Relaxed surfaces of HfNb12O29 (I-4m2)

Miller indices refer to the conventional cell with roughly a = 3.9 Å, c = 71.2 Å. A slab's termination, or an adsorbate's site, needn't be the most stable one. Unless it was free, the lattice is the bulk crystal's, which may come from another functional.

A (001) slab (1 Hf, 12 Nb and 29 O atoms, net moment 0.1 μB), relaxed in r2SCAN with the first 32 atoms held:
42
Lattice="3.9183 0 0 0 3.9183 0 0 0 49.8099" pbc="T T F"
O 0 0 11.85
Nb 0 1.959 11.789
O 1.959 1.959 12.293
O 0 1.959 14.046
O 1.959 0 14.433
Nb 1.959 1.959 14.42
Nb 1.959 0 16.502
O 1.959 1.959 16.495
O 0 0 16.905
O 1.959 0 18.637
Nb 0 0 19.12
O 0 1.959 19.123
O 0 0 21.057
Nb 0 0 22.913
O 1.959 0 23.022
O 0 1.959 23.531
O 0 0 25.212
Nb 0 1.959 25.528
O 1.959 1.959 26.034
O 0 1.959 27.631
Hf 1.959 1.959 28.178
O 1.959 0 28.725
O 1.959 1.959 30.322
Nb 1.959 0 30.828
O 0 0 31.144
O 1.959 0 32.826
O 0 1.959 33.334
Nb 0 0 33.443
O 0 0 35.299
Nb 0 0 37.236
O 1.959 0 37.233
O 0 1.959 37.719
O 0 0 7.678
O 1.959 1.959 7.717
Nb 0 1.959 8.023
O 0 1.959 9.898
O 0 0 39.443
Nb 0 1.959 39.849
O 1.959 1.959 39.841
Nb 1.959 1.959 41.837
O 0 1.959 41.956
O 1.959 0 42.207

A (001) slab (1 Hf, 12 Nb and 29 O atoms, net moment 0.2 μB), relaxed in r2SCAN with the first 32 atoms held:
42
Lattice="3.9183 0 0 0 3.9183 0 0 0 49.8308" pbc="T T F"
Nb 1.959 1.959 11.776
O 0 1.959 11.885
O 1.959 0 12.393
O 1.959 1.959 14.075
Nb 1.959 0 14.391
O 0 0 14.896
O 1.959 0 16.494
Hf 0 0 17.041
O 0 1.959 17.588
O 0 0 19.185
Nb 0 1.959 19.69
O 1.959 1.959 20.007
O 0 1.959 21.688
O 1.959 0 22.197
Nb 1.959 1.959 22.306
O 1.959 1.959 24.162
O 0 1.959 26.095
Nb 1.959 1.959 26.098
O 1.959 0 26.581
O 1.959 1.959 28.314
O 0 0 28.724
Nb 1.959 0 28.717
Nb 0 0 30.798
O 1.959 0 30.786
O 0 1.959 31.172
O 0 0 32.926
Nb 0 1.959 33.429
O 1.959 1.959 33.369
O 0 1.959 35.322
Nb 0 1.959 37.215
O 0 0 37.275
O 1.959 1.959 37.719
O 1.959 0 7.698
O 0 1.959 7.697
Nb 1.959 1.959 8.009
O 1.959 1.959 9.895
O 0 1.959 39.462
O 1.959 0 39.841
Nb 1.959 1.959 39.842
Nb 1.959 0 41.836
O 1.959 1.959 41.954
O 0 0 42.209

A (101) slab (3 Hf, 36 Nb and 87 O atoms, net moment 7.5 μB), relaxed in r2SCAN with the first 46 atoms held:
126
Lattice="3.9183 0 0 -1.9591 36.6157 0 0 0 26.5973" pbc="T T F"
O 1.959 8.832 11.272
O 0 11.457 11.413
Nb 0 13.528 11.524
O 1.959 13.902 11.544
O 0 15.653 11.637
Nb 1.959 16.156 11.664
O 1.959 18.046 11.766
Nb 1.959 19.936 11.867
O 0 19.996 11.87
O 1.959 22.19 11.988
O 0 25.044 12.141
Nb 0 27.257 12.259
O 1.959 27.26 12.259
O 0 29.19 12.363
Nb 0 31.044 12.462
O 1.959 31.66 12.495
O 0 33.339 12.585
Nb 1.959 33.655 12.602
O 1.959 35.755 12.715
O 1.959 2.647 12.903
O 0 4.834 13.02
Nb 1.959 4.943 13.026
O 1.959 6.797 13.125
Nb 1.959 8.73 13.228
O 0 9.213 13.254
O 1.959 10.942 13.347
Nb 0 11.345 13.369
O 0 13.411 13.479
O 1.959 15.991 13.618
O 1.959 20.334 13.85
O 0 22.471 13.965
Nb 1.959 22.458 13.964
Nb 0 24.537 14.075
O 1.959 24.53 14.075
O 0 26.669 14.19
O 0 31.048 14.424
O 1.959 34.055 14.585
O 1.959 0.127 14.729
Hf 1.959 36.196 14.7
O 0 1.722 14.815
Nb 1.959 2.227 14.842
O 1.959 4.221 14.949
O 1.959 8.622 15.185
O 0 11.248 15.325
Nb 0 13.319 15.436
O 1.959 13.692 15.456
O 1.959 14.501 7.147
O 0 12.211 7.315
O 0 16.214 7.287
Nb 0 14.042 7.554
O 1.959 18.384 7.556
O 0 20.32 7.666
Nb 1.959 16.545 7.808
Nb 1.959 20.354 8.038
O 1.959 27.438 7.964
O 1.959 22.283 8.159
O 1.959 31.64 8.162
O 0 25.394 8.338
O 0 33.424 8.325
Nb 0 27.434 8.391
O 0 29.406 8.366
Nb 0 31.264 8.648
Nb 1.959 33.799 8.719
O 1.959 35.743 8.793
O 0 5.252 8.892
O 1.959 7.306 8.931
O 1.959 3.108 9.184
Nb 1.959 5.209 9.204
O 0 9.526 9.177
O 1.959 11.209 9.256
Nb 0 11.745 9.377
O 0 13.852 9.421
Nb 1.959 9.041 9.474
O 1.959 16.333 9.587
O 1.959 20.413 9.896
Nb 1.959 22.738 10.025
O 0 22.711 10.063
Nb 0 24.769 10.073
O 0 27.106 10.243
O 1.959 24.764 10.258
O 0 31.264 10.458
O 1.959 0.325 10.714
O 1.959 34.17 10.69
Hf 1.959 36.353 10.662
O 0 1.904 10.922
Nb 1.959 2.395 10.852
O 1.959 4.511 11.101
O 0 15.354 15.603
O 1.959 17.85 15.636
Nb 1.959 15.889 15.809
Nb 1.959 19.657 15.759
O 0 19.88 15.783
O 1.959 22.2 15.967
O 0 24.612 16.092
O 1.959 26.94 16.15
Nb 0 27.134 16.16
O 0 28.963 16.261
O 1.959 31.483 16.375
O 0 33.183 16.448
Nb 0 30.885 16.533
Nb 1.959 33.44 16.596
O 1.959 35.677 16.669
O 1.959 2.212 16.785
O 0 4.458 16.893
Nb 1.959 4.629 17.026
O 1.959 6.459 17.117
Nb 0 11.003 17.199
O 0 8.929 17.288
Nb 1.959 8.382 17.421
O 1.959 10.627 17.403
O 0 12.83 17.462
O 1.959 15.88 17.514
O 1.959 20.224 17.678
Nb 1.959 22.079 17.807
Nb 0 24.512 17.936
O 0 26.382 17.997
O 0 30.871 18.248
O 0 22.383 18.332
O 1.959 24.165 18.424
O 1.959 33.88 18.437
Hf 1.959 35.85 18.597
Nb 1.959 1.896 18.683
O 1.959 3.828 18.766
O 0 1.415 18.926
O 1.959 8.327 19.13
O 0 36.269 19.069

A (105) slab (3 Hf, 36 Nb and 87 O atoms, net moment 5.9 μB), relaxed in r2SCAN with the first 45 atoms held:
126
Lattice="3.9183 0 0 -1.9591 37.8527 0 0 0 26.0413" pbc="T T F"
O 1.959 21.667 10.972
O 1.959 7.732 11.295
O 1.959 15.265 11.285
O 0 30.844 11.402
O 1.959 1.344 11.612
O 0 24.429 11.712
O 0 10.272 11.975
O 0 3.459 12.178
Nb 1.959 3.565 12.207
O 1.959 33.753 12.182
Nb 0 26.569 12.285
O 1.959 26.572 12.286
O 1.959 19.467 12.41
Nb 0 12.275 12.512
O 1.959 12.636 12.609
O 1.959 5.358 12.687
Hf 1.959 35.825 12.736
O 0 28.439 12.786
O 0 36.353 12.878
O 0 21.534 12.964
Nb 1.959 21.522 12.961
O 0 14.33 13.062
Nb 1.959 7.228 13.188
Nb 1.959 14.816 13.193
O 0 0.043 13.291
O 0 7.695 13.313
Nb 0 30.232 13.266
Nb 1.959 0.531 13.422
O 1.959 30.829 13.426
Nb 0 23.533 13.5
O 1.959 23.525 13.498
O 1.959 16.645 13.683
O 1.959 9.368 13.761
O 1.959 2.461 13.939
Nb 0 9.757 13.866
O 0 32.453 13.861
Nb 1.959 32.758 13.943
O 0 25.595 14.052
O 0 18.532 14.188
Nb 1.959 18.473 14.172
O 0 11.756 14.401
O 1.959 34.789 14.487
O 1.959 20.653 14.757
O 1.959 6.718 15.08
O 1.959 14.251 15.07
O 1.959 16.266 7.526
O 1.959 8.496 7.56
O 0 31.77 7.701
O 1.959 2.22 7.968
O 0 25.46 8.048
O 0 4.247 8.057
O 0 11.384 8.225
O 1.959 27.475 8.15
Nb 1.959 4.174 8.437
Nb 0 27.377 8.539
O 1.959 34.622 8.49
O 1.959 13.593 8.619
O 1.959 20.448 8.748
O 0 22.608 8.707
O 0 37.151 8.708
Nb 0 13.209 8.776
O 1.959 6.031 8.859
O 0 29.265 8.947
Hf 1.959 36.56 8.943
Nb 1.959 7.903 9.17
O 0 15.189 9.179
Nb 1.959 15.816 9.178
Nb 1.959 22.286 9.218
Nb 0 31.135 9.293
O 0 8.444 9.498
O 0 0.705 9.626
Nb 1.959 1.283 9.572
O 1.959 24.379 9.739
Nb 0 24.459 9.659
O 1.959 31.716 9.664
O 1.959 10.162 9.904
Nb 0 10.363 9.866
O 1.959 17.605 9.898
Nb 1.959 33.636 10.101
O 1.959 3.473 10.166
O 0 33.389 10.151
O 0 26.652 10.268
Nb 1.959 19.377 10.374
O 0 12.464 10.481
O 0 19.519 10.464
O 1.959 35.807 10.709
O 1.959 0.192 15.335
O 0 29.891 15.257
O 0 23.033 15.4
O 0 2.512 15.878
O 0 9.033 15.889
O 1.959 25.798 15.927
O 1.959 32.654 15.947
Nb 1.959 2.569 16.082
Nb 0 25.855 16.121
O 1.959 18.247 16.164
Nb 0 11.065 16.29
O 1.959 11.588 16.525
O 1.959 4.332 16.722
Hf 1.959 34.703 16.654
O 0 35.252 16.721
Nb 1.959 6.25 16.84
Nb 1.959 13.74 16.804
O 0 20.45 16.835
Nb 1.959 20.423 16.806
O 0 27.563 16.885
O 0 13.205 16.994
Nb 0 29.504 17.028
Nb 0 37.351 17.103
Nb 0 22.622 17.182
O 1.959 36.84 17.306
O 0 6.295 17.418
O 0 24.576 17.492
O 1.959 1.417 17.567
Nb 0 8.426 17.678
O 1.959 15.361 17.67
O 1.959 22.304 17.698
O 1.959 29.563 17.673
Nb 1.959 31.705 17.702
Nb 1.959 17.481 17.877
O 1.959 7.919 18.102
O 0 17.252 18.145
O 0 31.312 18.095
O 0 10.202 18.209
O 1.959 33.581 18.257
O 1.959 19.291 18.442

A (103) slab (3 Hf, 36 Nb and 87 O atoms, net moment 2.8 μB), relaxed in r2SCAN with the first 53 atoms held:
126
Lattice="3.9183 0 0 -1.9591 37.0326 0 0 0 28.0813" pbc="T T F"
Nb 1.959 6.766 11.69
O 0 7.243 11.767
O 1.959 32.428 11.847
O 1.959 20.282 11.878
O 1.959 8.954 12.042
Nb 0 9.351 12.106
Hf 1.959 34.545 12.187
O 0 23.104 12.332
O 0 35.085 12.274
O 0 11.394 12.434
O 1.959 36.662 12.527
Nb 1.959 0.129 12.607
Nb 0 25.291 12.684
O 1.959 25.294 12.684
O 1.959 13.945 12.844
O 1.959 2.101 12.924
O 0 27.203 12.991
Nb 0 29.036 13.286
O 1.959 29.646 13.384
O 1.959 18.239 13.534
O 1.959 6.452 13.624
O 0 31.306 13.65
Nb 1.959 31.618 13.701
Nb 1.959 20.34 13.872
O 0 20.353 13.874
O 0 9.048 14.041
O 1.959 33.694 14.034
Nb 0 22.395 14.202
O 1.959 22.388 14.201
Nb 0 11.096 14.37
O 1.959 11.465 14.43
O 0 24.504 14.541
O 1.959 0.13 14.592
O 0 13.196 14.708
Nb 1.959 13.694 14.788
O 0 2.292 14.94
Nb 1.959 2.4 14.957
O 1.959 15.562 15.088
O 0 28.833 15.237
O 1.959 4.233 15.251
Nb 1.959 17.431 15.389
O 0 17.491 15.398
Nb 1.959 6.144 15.559
O 0 6.621 15.635
O 1.959 19.66 15.747
O 1.959 31.806 15.715
O 1.959 8.332 15.91
Nb 0 8.73 15.974
Hf 1.959 33.923 16.056
O 0 34.463 16.142
O 0 22.482 16.201
O 0 10.772 16.303
O 1.959 36.04 16.396
O 0 29.949 7.624
O 0 35.585 7.984
O 1.959 33.055 8.073
Hf 1.959 35.023 8.332
O 0 0.2 8.533
O 1.959 25.848 8.491
O 0 23.814 8.574
Nb 1.959 0.7 8.835
Nb 0 25.744 8.895
O 1.959 2.5 9.001
O 0 27.687 9.223
Nb 0 29.574 9.29
O 0 20.994 9.454
O 1.959 30.19 9.605
O 1.959 18.804 9.838
Nb 1.959 32.174 9.756
O 0 31.898 9.852
O 1.959 6.561 9.973
O 0 9.798 10.018
Nb 1.959 20.767 10.092
O 1.959 34.455 10.167
O 1.959 12.132 10.285
Nb 0 22.918 10.272
O 1.959 22.877 10.371
Nb 0 11.56 10.503
O 0 13.871 10.575
O 1.959 0.493 10.679
O 0 25.158 10.679
O 1.959 16.009 10.933
O 0 2.751 10.969
Nb 1.959 3.011 11.064
Nb 1.959 14.142 11.058
Nb 1.959 17.868 11.463
O 0 29.45 11.53
O 0 17.853 11.625
O 1.959 4.675 11.652
O 1.959 24.844 16.443
Nb 0 36.48 16.538
O 1.959 13.334 16.554
Nb 0 24.93 16.608
O 1.959 1.564 16.784
Nb 0 28.692 17.048
O 0 26.745 17.083
O 1.959 17.572 17.39
Nb 1.959 31.06 17.548
O 1.959 5.846 17.568
O 1.959 28.848 17.64
O 0 19.901 17.654
Nb 1.959 19.793 17.846
O 1.959 32.969 17.824
O 0 30.619 17.923
O 0 8.275 17.998
Nb 0 22.031 17.984
O 0 23.966 18.247
Nb 0 10.387 18.312
O 0 36.703 18.334
O 1.959 10.727 18.366
O 0 12.494 18.547
O 1.959 21.785 18.538
Nb 1.959 1.693 18.793
Nb 1.959 13.047 18.808
O 1.959 15.03 18.812
Nb 1.959 16.879 19.13
O 0 1.638 19.152
O 1.959 3.663 19.281
Nb 1.959 5.485 19.338
O 0 16.889 19.541
O 1.959 18.932 19.481
O 0 5.809 19.851
Nb 0 8.058 19.875
O 1.959 7.542 20.14
O 0 9.835 20.344
O 1.959 12.909 20.503
